Relaxed surfaces of TaRu (P2/m)

Miller indices refer to the conventional cell with roughly a = 7.0 Å, b = 3.1 Å, c = 9.1 Å, beta = 102.6°. A slab's termination, or an adsorbate's site, needn't be the most stable one. Unless it was free, the lattice is the bulk crystal's, which may come from another functional.

A (100) slab (12 Ru and 12 Ta atoms), relaxed in RPBE with the first 12 atoms held:
24
Lattice="3.1015 0 0 0 9.1498 0 0 0 26.8818" pbc="T T F"
Ta 0 8.823 6.378
Ta 0 4.143 6.466
Ru 1.551 6.485 6.547
Ru 1.551 1.911 6.709
Ta 0 6.437 8.574
Ru 1.551 8.793 8.651
Ta 0 1.951 8.812
Ru 1.551 4.164 8.815
Ru 1.551 6.513 10.791
Ta 0 8.618 10.891
Ru 1.551 1.801 11.088
Ta 0 4.278 11.294
Ru 1.551 8.553 13.083
Ta 0 1.551 13.324
Ta 0 6.121 13.31
Ru 1.551 3.684 13.538
Ta 0 7.995 15.386
Ru 1.551 1.233 15.594
Ta 0 3.544 15.804
Ru 1.551 5.728 15.784
Ru 1.551 8.094 17.584
Ru 1.551 3.482 17.844
Ta 0 1.107 17.854
Ta 0 5.885 17.963

A (100) slab (12 Ru and 12 Ta atoms), relaxed in RPBE with the first 12 atoms held:
24
Lattice="3.1015 0 0 0 9.1498 0 0 0 26.8818" pbc="T T F"
Ta 0 5.876 6.405
Ta 0 1.097 6.515
Ru 1.551 3.474 6.523
Ru 1.551 8.086 6.786
Ta 0 3.533 8.566
Ru 1.551 5.721 8.584
Ru 1.551 1.223 8.776
Ta 0 7.99 8.985
Ru 1.551 3.666 10.818
Ta 0 1.536 11.056
Ta 0 6.111 11.056
Ru 1.551 8.555 11.294
Ta 0 4.235 13.095
Ru 1.551 1.837 13.345
Ta 0 8.67 13.447
Ru 1.551 6.491 13.541
Ta 0 1.946 15.609
Ru 1.551 4.167 15.573
Ta 0 6.439 15.741
Ru 1.551 8.785 15.704
Ru 1.551 1.901 17.691
Ru 1.551 6.471 17.783
Ta 0 4.16 17.91
Ta 0 8.791 17.983

A (100) slab with H added as an adsorbate (1 H, 24 Ru and 24 Ta atoms), relaxed in RPBE with the first 24 atoms held:
49
Lattice="6.2029 0 0 0 9.1498 0 0 0 26.8818" pbc="T T F"
Ta 0 8.823 6.378
Ta 3.101 8.823 6.378
Ta 0 4.143 6.466
Ta 3.101 4.143 6.466
Ru 1.551 6.485 6.547
Ru 4.652 6.485 6.547
Ru 1.551 1.911 6.709
Ru 4.652 1.911 6.709
Ta 0 6.437 8.574
Ta 3.101 6.437 8.574
Ru 1.551 8.793 8.651
Ru 4.652 8.793 8.651
Ta 0 1.951 8.812
Ta 3.101 1.951 8.812
Ru 1.551 4.164 8.815
Ru 4.652 4.164 8.815
Ru 1.551 6.513 10.791
Ru 4.652 6.513 10.791
Ta 0 8.618 10.891
Ta 3.101 8.618 10.891
Ru 1.551 1.801 11.088
Ru 4.652 1.801 11.088
Ta 0 4.278 11.294
Ta 3.101 4.278 11.294
Ru 1.551 8.557 13.096
Ru 4.652 8.556 13.085
Ta 0.001 1.55 13.326
Ta 3.1 1.55 13.326
Ta 0.001 6.12 13.308
Ta 3.1 6.12 13.308
Ru 1.551 3.683 13.532
Ru 4.652 3.676 13.533
Ta 0.001 7.988 15.376
Ta 3.101 7.988 15.376
Ru 4.652 1.224 15.603
Ru 1.551 1.256 15.615
Ta 3.11 3.544 15.795
Ta 6.194 3.544 15.795
Ru 1.551 5.698 15.806
Ru 4.652 5.715 15.773
Ru 1.551 8.079 17.576
Ru 4.652 8.072 17.579
Ru 4.652 3.455 17.836
Ta 3.105 1.075 17.875
Ta 6.2 1.075 17.875
Ru 1.551 3.306 17.853
Ta 3.117 5.883 17.973
Ta 6.188 5.883 17.973
H 1.551 4.778 18.964

A (100) slab with H added as an adsorbate (1 H, 24 Ru and 24 Ta atoms), relaxed in RPBE with the first 24 atoms held:
49
Lattice="6.2029 0 0 0 9.1498 0 0 0 26.8818" pbc="T T F"
Ta 0 5.876 6.405
Ta 3.101 5.876 6.405
Ta 0 1.097 6.515
Ta 3.101 1.097 6.515
Ru 1.551 3.474 6.523
Ru 4.652 3.474 6.523
Ru 1.551 8.086 6.786
Ru 4.652 8.086 6.786
Ta 0 3.533 8.566
Ta 3.101 3.533 8.566
Ru 1.551 5.721 8.584
Ru 4.652 5.721 8.584
Ru 1.551 1.223 8.776
Ru 4.652 1.223 8.776
Ta 0 7.99 8.985
Ta 3.101 7.99 8.985
Ru 1.551 3.666 10.818
Ru 4.652 3.666 10.818
Ta 0 1.536 11.056
Ta 3.101 1.536 11.056
Ta 0 6.111 11.056
Ta 3.101 6.111 11.056
Ru 1.551 8.555 11.294
Ru 4.652 8.555 11.294
Ta 0.001 4.235 13.087
Ta 3.101 4.235 13.087
Ru 4.652 1.833 13.34
Ru 1.551 1.824 13.352
Ru 1.551 6.495 13.541
Ta 0.001 8.664 13.452
Ta 3.1 8.664 13.452
Ru 4.652 6.498 13.551
Ru 4.652 4.168 15.543
Ta -0.001 1.957 15.599
Ta 3.102 1.957 15.599
Ru 1.551 4.178 15.551
Ru 1.551 8.768 15.721
Ru 4.652 8.803 15.714
Ta 3.106 6.442 15.751
Ta 6.199 6.442 15.751
Ru 1.551 1.915 17.681
Ru 4.652 1.935 17.69
Ru 4.652 6.533 17.791
Ru 1.551 6.693 17.829
Ta 3.124 4.185 17.896
Ta 6.18 4.185 17.896
Ta 3.11 8.858 18.001
Ta 6.195 8.858 18.001
H 1.551 5.191 18.905
